Relaxed structures from a DFT study of Be on B's site at the coherent twin boundary on (111) in BN (F-43m)

They can include metastable forms and reference structures, such as a clean host or a free molecule. Learned potentials proposed many of the starting structures, and made any amorphous part.

A guest at one site (B191BeN192, charge -1), relaxed in r2SCAN:
384
Lattice="7.6573 -4.4209 0 0 8.8419 0 0 0 33.382" pbc="T T T"
N 3.826 -2.209 1.532
N 6.381 -2.211 1.535
N 0 0 1.538
N 2.553 0.001 1.535
N 5.105 0 1.535
N 1.277 2.21 1.535
N 3.832 2.212 1.532
N 6.382 2.21 1.535
N 0 4.417 1.532
N 2.553 4.421 1.535
N 5.105 4.422 1.535
N 1.276 6.631 1.535
B 5.101 -2.945 2.062
B 1.276 -0.736 2.071
B 3.827 -0.735 2.064
B 6.381 -0.74 2.064
B 0 1.472 2.071
B 2.557 1.476 2.062
B 5.108 1.475 2.064
B 1.277 3.681 2.064
B 3.831 3.686 2.064
B 6.382 3.685 2.071
B 0 5.889 2.062
B 2.55 5.895 2.064
N 5.094 -2.941 3.604
N 1.277 -0.737 3.62
N 3.827 -0.734 3.616
N 6.38 -0.741 3.616
N 0 1.475 3.62
N 2.564 1.48 3.604
N 5.109 1.474 3.616
N 1.278 3.68 3.616
N 3.831 3.687 3.616
N 6.381 3.683 3.62
N 0 5.881 3.604
N 2.549 5.895 3.616
B 2.547 -1.47 4.146
B 5.099 -1.473 4.143
B 3.833 0.741 4.143
B 6.384 0.731 4.143
B 0 2.94 4.146
B 2.559 2.948 4.143
B 5.111 2.951 4.146
B 1.274 5.152 4.143
B 3.825 5.162 4.143
B 6.369 -3.677 4.158
B 1.289 0.744 4.158
B 0 7.354 4.158
N 6.312 -3.644 5.675
N 2.548 -1.471 5.701
N 5.092 -1.462 5.702
N 3.845 0.742 5.702
N 6.378 0.72 5.702
N 1.346 0.777 5.675
N 0 2.941 5.701
N 2.566 2.959 5.702
N 5.11 2.95 5.701
N 1.28 5.141 5.702
N 3.813 5.163 5.702
N 0 7.288 5.675
B 3.819 -2.205 6.219
B 6.368 -2.223 6.211
Be 0 0 6.224
B 2.549 0.018 6.211
B 5.105 0 6.218
B 1.29 2.198 6.211
B 3.839 2.216 6.219
B 6.399 2.204 6.211
B 0 4.41 6.219
B 2.553 4.421 6.218
B 5.109 4.439 6.211
B 1.259 6.625 6.211
N 3.825 -2.208 7.79
N 6.379 -2.213 7.791
N 2.552 0.003 7.791
N 5.105 0 7.79
N 1.279 2.208 7.791
N 3.833 2.212 7.79
N 6.385 2.209 7.791
N 0 4.417 7.79
N 2.553 4.421 7.79
N 5.106 4.424 7.791
N 1.273 6.63 7.791
N 0 0 7.876
B 5.106 -2.948 8.307
B 1.261 -0.728 8.319
B 3.824 -0.734 8.307
B 6.381 -0.743 8.307
B 0 1.456 8.319
B 2.552 1.473 8.307
B 5.11 1.476 8.307
B 1.277 3.678 8.307
B 3.834 3.687 8.307
B 6.397 3.693 8.319
B 0 5.896 8.307
B 2.548 5.897 8.307
N 5.106 -2.948 9.899
N 1.283 -0.741 9.915
N 3.83 -0.737 9.897
N 6.381 -0.736 9.897
N 0 1.481 9.915
N 2.552 1.473 9.899
N 5.105 1.473 9.897
N 1.277 3.685 9.897
N 3.828 3.684 9.897
N 6.375 3.68 9.915
N 0 5.895 9.899
N 2.553 5.894 9.897
B 3.83 -2.211 10.411
B 6.383 -2.21 10.416
B 0 0 10.419
B 2.553 -0.002 10.416
B 5.105 0 10.411
B 1.275 2.211 10.416
B 3.828 2.21 10.411
B 6.38 2.211 10.416
B 0 4.422 10.411
B 2.553 4.421 10.411
B 5.105 4.419 10.416
B 1.278 6.632 10.416
N 3.829 -2.21 11.987
N 6.38 -2.209 11.991
N 0 0 11.993
N 2.555 0.001 11.991
N 5.105 0 11.987
N 1.278 2.211 11.991
N 3.829 2.211 11.987
N 6.381 2.208 11.991
N 0 4.42 11.987
N 2.553 4.421 11.987
N 5.103 4.422 11.991
N 1.277 6.629 11.991
B 6.381 -3.684 12.503
B 2.553 -1.474 12.501
B 5.105 -1.474 12.501
B 1.277 0.737 12.503
B 3.829 0.737 12.501
B 6.381 0.736 12.501
B 0 2.947 12.501
B 2.553 2.947 12.501
B 5.105 2.947 12.501
B 1.277 5.157 12.501
B 3.828 5.158 12.501
B 0 7.367 12.503
N 6.381 -3.684 14.076
N 2.553 -1.474 14.075
N 5.105 -1.473 14.075
N 1.277 0.737 14.076
N 3.83 0.737 14.075
N 6.381 0.736 14.075
N 0 2.947 14.075
N 2.553 2.947 14.075
N 5.105 2.947 14.075
N 1.276 5.157 14.075
N 3.828 5.158 14.075
N 0 7.368 14.076
B 5.105 -2.947 14.589
B 1.277 -0.737 14.589
B 3.829 -0.737 14.588
B 6.381 -0.737 14.588
B 0 1.474 14.589
B 2.553 1.474 14.589
B 5.105 1.473 14.588
B 1.277 3.684 14.588
B 3.829 3.684 14.588
B 6.381 3.684 14.589
B 0 5.894 14.589
B 2.553 5.894 14.588
N 5.105 -2.947 16.16
N 1.277 -0.737 16.16
N 3.829 -0.737 16.16
N 6.381 -0.737 16.16
N 0 1.474 16.16
N 2.553 1.474 16.16
N 5.105 1.473 16.16
N 1.277 3.684 16.16
N 3.829 3.684 16.16
N 6.381 3.684 16.16
N 0 5.894 16.16
N 2.553 5.894 16.16
B 3.829 -2.211 16.675
B 6.381 -2.211 16.675
B 0 0 16.675
B 2.553 0 16.675
B 5.105 0 16.675
B 1.277 2.21 16.675
B 3.829 2.21 16.675
B 6.381 2.21 16.675
B 0 4.421 16.675
B 2.553 4.421 16.675
B 5.105 4.421 16.675
B 1.276 6.631 16.675
N 3.829 -2.211 18.244
N 6.381 -2.211 18.244
N 0 0 18.244
N 2.553 0 18.244
N 5.105 0 18.244
N 1.277 2.21 18.244
N 3.829 2.21 18.244
N 6.381 2.21 18.244
N 0 4.421 18.244
N 2.553 4.421 18.244
N 5.105 4.421 18.244
N 1.276 6.631 18.244
B 6.381 -3.684 18.761
B 2.553 -1.474 18.761
B 5.105 -1.474 18.761
B 1.277 0.737 18.761
B 3.829 0.737 18.761
B 6.381 0.737 18.761
B 0 2.947 18.761
B 2.553 2.947 18.761
B 5.105 2.947 18.761
B 1.277 5.158 18.761
B 3.829 5.158 18.761
B 0 7.368 18.761
N 6.381 -3.684 20.328
N 2.553 -1.474 20.328
N 5.105 -1.474 20.328
N 1.277 0.737 20.328
N 3.829 0.737 20.328
N 6.381 0.737 20.328
N 0 2.947 20.328
N 2.553 2.947 20.328
N 5.105 2.947 20.328
N 1.277 5.158 20.328
N 3.829 5.158 20.328
N 0 7.368 20.328
B 5.105 -2.947 20.847
B 1.277 -0.737 20.847
B 3.829 -0.737 20.847
B 6.381 -0.737 20.847
B 0 1.474 20.847
B 2.553 1.474 20.847
B 5.105 1.474 20.847
B 1.277 3.684 20.847
B 3.829 3.684 20.847
B 6.381 3.684 20.847
B 0 5.894 20.847
B 2.553 5.894 20.847
N 5.105 -2.947 22.411
N 1.277 -0.737 22.411
N 3.829 -0.737 22.411
N 6.381 -0.737 22.411
N 0 1.474 22.411
N 2.553 1.474 22.411
N 5.105 1.474 22.411
N 1.277 3.684 22.411
N 3.829 3.684 22.411
N 6.381 3.684 22.411
N 0 5.894 22.411
N 2.553 5.894 22.411
B 3.829 -2.211 22.931
B 6.381 -2.211 22.931
B 0 0 22.931
B 2.553 0 22.931
B 5.105 0 22.931
B 1.277 2.21 22.931
B 3.829 2.21 22.931
B 6.381 2.21 22.931
B 0 4.421 22.931
B 2.553 4.421 22.931
B 5.105 4.421 22.931
B 1.277 6.631 22.931
N 3.829 -2.211 24.493
N 6.381 -2.211 24.493
N 0 0 24.493
N 2.553 0 24.493
N 5.105 0 24.493
N 1.277 2.21 24.493
N 3.829 2.21 24.493
N 6.381 2.21 24.493
N 0 4.421 24.493
N 2.553 4.421 24.493
N 5.105 4.421 24.493
N 1.277 6.631 24.493
B 6.381 -3.684 25.019
B 2.553 -1.474 25.019
B 5.105 -1.474 25.019
B 1.277 0.737 25.019
B 3.829 0.737 25.019
B 6.381 0.737 25.019
B 0 2.947 25.019
B 2.553 2.947 25.019
B 5.105 2.947 25.019
B 1.277 5.158 25.019
B 3.829 5.158 25.019
B 0 7.368 25.019
N 6.381 -3.684 26.591
N 2.553 -1.474 26.591
N 5.105 -1.474 26.591
N 1.277 0.737 26.591
N 3.829 0.737 26.591
N 6.381 0.737 26.591
N 0 2.947 26.591
N 2.553 2.947 26.591
N 5.105 2.947 26.591
N 1.277 5.158 26.591
N 3.829 5.158 26.591
N 0 7.368 26.591
B 3.829 -2.211 27.118
B 6.381 -2.211 27.118
B 0 0 27.118
B 2.553 0 27.118
B 5.105 0 27.118
B 1.277 2.21 27.118
B 3.829 2.21 27.118
B 6.381 2.21 27.118
B 0 4.421 27.118
B 2.553 4.421 27.118
B 5.105 4.421 27.118
B 1.277 6.631 27.118
N 3.829 -2.211 28.675
N 6.381 -2.211 28.675
N 0 0 28.674
N 2.553 0 28.675
N 5.105 0 28.675
N 1.277 2.21 28.675
N 3.829 2.21 28.675
N 6.381 2.21 28.675
N 0 4.421 28.675
N 2.553 4.421 28.675
N 5.105 4.421 28.675
N 1.277 6.631 28.675
B 5.105 -2.947 29.201
B 1.276 -0.737 29.201
B 3.829 -0.737 29.201
B 6.381 -0.737 29.201
B 0 1.473 29.201
B 2.553 1.474 29.201
B 5.105 1.474 29.201
B 1.277 3.684 29.201
B 3.829 3.684 29.201
B 6.381 3.684 29.201
B 0 5.895 29.201
B 2.553 5.894 29.201
N 5.105 -2.947 30.756
N 1.276 -0.737 30.756
N 3.829 -0.737 30.756
N 6.381 -0.737 30.756
N 0 1.473 30.756
N 2.553 1.473 30.756
N 5.105 1.474 30.756
N 1.277 3.684 30.756
N 3.829 3.684 30.756
N 6.382 3.684 30.756
N 0 5.895 30.756
N 2.553 5.894 30.756
B 6.382 -3.684 31.284
B 2.552 -1.474 31.283
B 5.105 -1.474 31.283
B 1.276 0.737 31.284
B 3.829 0.737 31.283
B 6.381 0.737 31.283
B 0 2.947 31.283
B 2.553 2.947 31.283
B 5.106 2.947 31.283
B 1.277 5.158 31.283
B 3.829 5.158 31.283
B 0 7.368 31.284
N 6.382 -3.684 32.837
N 2.552 -1.473 32.835
N 5.105 -1.474 32.836
N 1.276 0.737 32.837
N 3.829 0.737 32.836
N 6.381 0.736 32.836
N 0 2.946 32.835
N 2.553 2.947 32.836
N 5.106 2.948 32.835
N 1.276 5.157 32.836
N 3.829 5.158 32.836
N 0 7.368 32.837
B 3.827 -2.21 33.364
B 6.382 -2.211 33.366
B 0 0 33.368
B 2.552 0 33.366
B 5.105 0 33.365
B 1.276 2.21 33.366
B 3.831 2.211 33.364
B 6.382 2.211 33.366
B 0 4.419 33.364
B 2.553 4.421 33.365
B 5.106 4.421 33.366
B 1.276 6.632 33.366

A guest at one site (B191BeN192, charge -1), relaxed in r2SCAN:
384
Lattice="7.6573 -4.4209 0 0 8.8419 0 0 0 33.382" pbc="T T T"
N 3.828 -2.211 1.545
N 6.381 -2.211 1.545
N 0 0 1.545
N 2.552 0 1.545
N 5.104 0 1.545
N 1.276 2.21 1.545
N 3.828 2.21 1.545
N 6.381 2.21 1.545
N 0 4.421 1.545
N 2.552 4.421 1.545
N 5.104 4.421 1.545
N 1.276 6.631 1.545
B 5.105 -2.947 2.071
B 1.276 -0.737 2.071
B 3.828 -0.737 2.071
B 6.381 -0.737 2.071
B 0 1.473 2.071
B 2.552 1.473 2.071
B 5.104 1.473 2.071
B 1.276 3.684 2.071
B 3.828 3.684 2.071
B 6.381 3.684 2.071
B 0 5.895 2.071
B 2.552 5.895 2.071
N 5.105 -2.948 3.626
N 1.276 -0.737 3.626
N 3.828 -0.737 3.626
N 6.381 -0.737 3.626
N 0 1.473 3.626
N 2.552 1.473 3.626
N 5.104 1.473 3.626
N 1.276 3.684 3.626
N 3.828 3.684 3.626
N 6.381 3.684 3.626
N 0 5.895 3.626
N 2.552 5.895 3.626
B 6.381 -3.684 4.154
B 2.552 -1.474 4.154
B 5.105 -1.474 4.153
B 1.276 0.737 4.155
B 3.828 0.737 4.154
B 6.381 0.737 4.153
B 0 2.947 4.154
B 2.552 2.947 4.154
B 5.104 2.947 4.153
B 1.276 5.158 4.153
B 3.828 5.158 4.153
B 0 7.368 4.154
N 6.381 -3.684 5.707
N 2.552 -1.474 5.707
N 5.105 -1.474 5.706
N 1.276 0.737 5.708
N 3.828 0.737 5.707
N 6.381 0.737 5.705
N 0 2.947 5.707
N 2.552 2.947 5.707
N 5.104 2.947 5.706
N 1.276 5.158 5.706
N 3.828 5.158 5.705
N -0.001 7.368 5.707
B 3.828 -2.211 6.234
B 6.381 -2.211 6.236
B 0 0 6.238
B 2.552 0 6.238
B 5.105 0 6.234
B 7.656 0 6.234
B 1.276 2.21 6.238
B 3.828 2.21 6.236
B 6.38 2.21 6.234
B 2.552 4.421 6.234
B 5.104 4.421 6.234
B 1.276 6.632 6.236
N 6.381 -2.211 7.787
N 2.553 -0.001 7.789
N 5.106 0 7.784
N 7.656 0.002 7.784
N 1.276 2.211 7.789
N 3.828 2.21 7.787
N 6.379 2.209 7.784
N 2.553 4.423 7.784
N 5.103 4.421 7.784
N 7.656 4.42 7.789
N 1.276 6.632 7.787
N 3.829 6.63 7.784
B 1.276 -0.736 8.327
B 3.832 -0.739 8.319
B 6.382 -0.737 8.32
B 0 1.473 8.327
B 2.551 1.473 8.327
B 5.103 1.472 8.32
B 7.656 1.475 8.32
B 1.276 3.689 8.319
B 3.826 3.684 8.32
B 6.376 3.682 8.319
B 2.553 5.896 8.32
B 5.105 5.893 8.32
N 7.656 -2.947 9.888
N 3.84 -0.744 9.873
N 6.385 -0.737 9.884
N 2.553 1.474 9.888
N 5.102 1.47 9.884
N 7.654 1.477 9.884
N 1.276 3.698 9.873
N 3.824 3.684 9.884
N 6.369 3.677 9.873
N 2.554 5.898 9.884
N 5.106 5.891 9.884
N 1.276 8.104 9.888
B 3.834 -2.212 10.414
B 6.387 -2.214 10.417
B 2.564 -0.007 10.429
B 5.108 -0.005 10.414
B 1.276 2.225 10.429
B 3.822 2.207 10.417
B 6.374 2.209 10.414
B 0.002 4.427 10.414
B 2.55 4.427 10.414
B 5.1 4.416 10.414
B 7.644 4.414 10.429
B 1.276 6.638 10.417
N 2.621 -0.04 11.946
N 1.276 2.291 11.946
N 7.587 4.381 11.946
N 6.386 -2.214 11.971
N 5.121 -0.005 11.972
N 7.653 0.017 11.972
N 3.823 2.207 11.971
N 6.368 2.199 11.972
N 2.555 4.438 11.972
N 5.088 4.416 11.972
N 1.276 6.637 11.971
N 3.841 6.62 11.972
B 2.566 -1.462 12.482
B 5.114 -1.479 12.49
Be 1.276 0.737 12.496
B 3.825 0.719 12.482
B 6.381 0.737 12.489
B 5.095 2.942 12.49
B 0.017 2.953 12.482
B 2.535 2.953 12.482
B 7.643 2.959 12.482
B 6.384 5.14 12.482
B 1.276 5.169 12.49
B 3.828 5.158 12.489
N 2.554 -1.472 14.062
N 5.108 -1.476 14.061
N 1.276 0.737 14.15
N 3.828 0.733 14.062
N 6.381 0.737 14.062
N 0.003 2.948 14.062
N 2.549 2.948 14.062
N 5.101 2.945 14.061
N 7.654 2.949 14.062
N 1.276 5.162 14.061
N 3.828 5.158 14.062
N 6.381 5.154 14.062
B 5.109 -2.95 14.574
B 1.276 -0.719 14.586
B 3.827 -0.736 14.574
B 6.386 -0.74 14.574
B 0.015 1.465 14.586
B 2.537 1.465 14.586
B 5.099 1.471 14.574
B 1.276 3.683 14.574
B 3.823 3.681 14.574
B 6.382 3.685 14.574
B -0.001 5.9 14.574
B 2.552 5.9 14.574
N 5.104 -2.947 16.152
N 7.649 -2.943 16.168
N 3.829 -0.737 16.152
N 6.38 -0.737 16.152
N 2.559 1.478 16.168
N 5.104 1.474 16.152
N 1.276 3.685 16.152
N 3.828 3.684 16.152
N 6.38 3.684 16.152
N -0.001 5.894 16.152
N 2.552 5.894 16.152
N 1.276 8.096 16.168
B 3.828 -2.21 16.663
B 6.38 -2.211 16.669
B 0 0 16.669
B 2.551 0 16.669
B 5.104 0 16.663
B 1.276 2.21 16.669
B 3.828 2.21 16.669
B 6.381 2.21 16.663
B 0 4.421 16.663
B 2.552 4.421 16.663
B 5.104 4.421 16.663
B 1.276 6.631 16.669
N 3.828 -2.211 18.24
N 6.378 -2.209 18.244
N 2.553 -0.001 18.245
N 5.104 0 18.24
N 1.276 2.211 18.244
N 3.831 2.212 18.244
N 6.381 2.21 18.24
N -0.001 4.421 18.24
N 2.552 4.421 18.24
N 5.104 4.421 18.24
N 7.656 4.42 18.244
N 1.276 6.628 18.244
B 6.38 -3.684 18.754
B 5.104 -1.473 18.754
B 7.656 -1.473 18.754
B 1.276 0.737 18.755
B 3.829 0.737 18.754
B 6.381 0.737 18.752
B 2.552 2.947 18.754
B 5.105 2.948 18.754
B 1.276 5.157 18.754
B 3.828 5.158 18.752
B 0 7.367 18.754
B 2.552 7.367 18.754
N 6.38 -3.684 20.328
N 2.552 -1.474 20.328
N 5.104 -1.473 20.328
N 7.656 -1.473 20.328
N 1.276 0.737 20.328
N 3.829 0.737 20.328
N 6.381 0.737 20.327
N 2.552 2.947 20.328
N 5.105 2.948 20.328
N 1.276 5.157 20.328
N 3.828 5.158 20.327
N -0.001 7.368 20.328
B 5.104 -2.947 20.841
B 1.276 -0.737 20.841
B 3.828 -0.737 20.841
B 6.38 -0.737 20.841
B -0.001 1.474 20.841
B 2.552 1.474 20.841
B 5.105 1.474 20.841
B 1.276 3.684 20.841
B 3.828 3.684 20.841
B 6.381 3.684 20.841
B -0.001 5.894 20.841
B 2.552 5.894 20.841
N 5.104 -2.947 22.412
N 1.276 -0.737 22.412
N 3.828 -0.737 22.413
N 6.38 -0.737 22.412
N -0.001 1.474 22.412
N 2.552 1.474 22.412
N 5.105 1.474 22.412
N 1.276 3.684 22.413
N 3.828 3.684 22.412
N 6.381 3.684 22.413
N -0.001 5.894 22.412
N 2.552 5.894 22.412
B 3.828 -2.211 22.928
B 6.38 -2.211 22.927
B -0.001 0 22.928
B 2.552 0 22.928
B 5.104 0 22.928
B 1.276 2.21 22.928
B 3.828 2.21 22.927
B 6.381 2.21 22.928
B -0.001 4.421 22.928
B 2.552 4.421 22.928
B 5.104 4.421 22.928
B 1.276 6.631 22.927
N 3.828 -2.211 24.496
N 6.38 -2.211 24.496
N -0.001 0 24.496
N 2.552 0 24.496
N 5.104 0 24.496
N 1.276 2.21 24.496
N 3.828 2.21 24.496
N 6.381 2.21 24.496
N -0.001 4.421 24.496
N 2.552 4.421 24.496
N 5.104 4.421 24.496
N 1.276 6.631 24.496
B 6.381 -3.684 25.017
B 2.552 -1.474 25.017
B 5.104 -1.474 25.017
B 1.276 0.737 25.017
B 3.828 0.737 25.017
B 6.381 0.737 25.017
B -0.001 2.947 25.017
B 2.552 2.947 25.017
B 5.104 2.947 25.017
B 1.276 5.158 25.017
B 3.828 5.158 25.017
B -0.001 7.368 25.017
N 6.381 -3.684 26.596
N 2.552 -1.474 26.596
N 5.104 -1.474 26.596
N 1.276 0.737 26.596
N 3.828 0.737 26.596
N 6.381 0.737 26.596
N -0.001 2.947 26.596
N 2.552 2.947 26.596
N 5.104 2.947 26.596
N 1.276 5.158 26.596
N 3.828 5.158 26.596
N -0.001 7.368 26.596
B 3.828 -2.211 27.118
B 6.381 -2.211 27.118
B -0.001 0 27.118
B 2.552 0 27.118
B 5.104 0 27.118
B 1.276 2.21 27.118
B 3.828 2.21 27.118
B 6.381 2.21 27.118
B -0.001 4.421 27.118
B 2.552 4.421 27.118
B 5.104 4.421 27.118
B 1.276 6.631 27.118
N 3.828 -2.211 28.681
N 6.381 -2.211 28.681
N -0.001 0 28.681
N 2.552 0 28.681
N 5.104 0 28.681
N 1.276 2.21 28.681
N 3.828 2.21 28.681
N 6.381 2.21 28.681
N -0.001 4.421 28.681
N 2.552 4.421 28.681
N 5.104 4.421 28.681
N 1.276 6.631 28.681
B 5.104 -2.947 29.202
B 1.276 -0.737 29.202
B 3.828 -0.737 29.202
B 6.381 -0.737 29.202
B -0.001 1.474 29.202
B 2.552 1.474 29.202
B 5.104 1.474 29.202
B 1.276 3.684 29.202
B 3.828 3.684 29.202
B 6.381 3.684 29.202
B -0.001 5.894 29.202
B 2.552 5.894 29.202
N 5.104 -2.947 30.764
N 1.276 -0.737 30.764
N 3.828 -0.737 30.764
N 6.381 -0.737 30.764
N 0 1.473 30.764
N 2.552 1.473 30.764
N 5.104 1.473 30.764
N 1.276 3.684 30.764
N 3.828 3.684 30.764
N 6.381 3.684 30.764
N -0.001 5.894 30.764
N 2.552 5.894 30.764
B 6.381 -3.684 31.286
B 2.552 -1.474 31.286
B 5.104 -1.474 31.286
B 1.276 0.737 31.286
B 3.828 0.737 31.286
B 6.381 0.737 31.286
B 0 2.947 31.286
B 2.552 2.947 31.286
B 5.104 2.947 31.286
B 1.276 5.158 31.286
B 3.828 5.158 31.286
B -0.001 7.368 31.286
N 6.381 -3.684 32.846
N 2.552 -1.474 32.846
N 5.104 -1.474 32.846
N 1.276 0.737 32.846
N 3.828 0.737 32.846
N 6.381 0.737 32.846
N 0 2.947 32.846
N 2.552 2.947 32.846
N 5.104 2.947 32.846
N 1.276 5.158 32.846
N 3.828 5.158 32.846
N -0.001 7.368 32.846
B 3.828 -2.211 33.37
B 6.381 -2.211 33.37
B 0 0 33.37
B 2.552 0 33.37
B 5.104 0 33.37
B 1.276 2.21 33.37
B 3.828 2.21 33.37
B 6.381 2.21 33.37
B 0 4.421 33.37
B 2.552 4.421 33.37
B 5.104 4.421 33.37
B 1.276 6.631 33.37
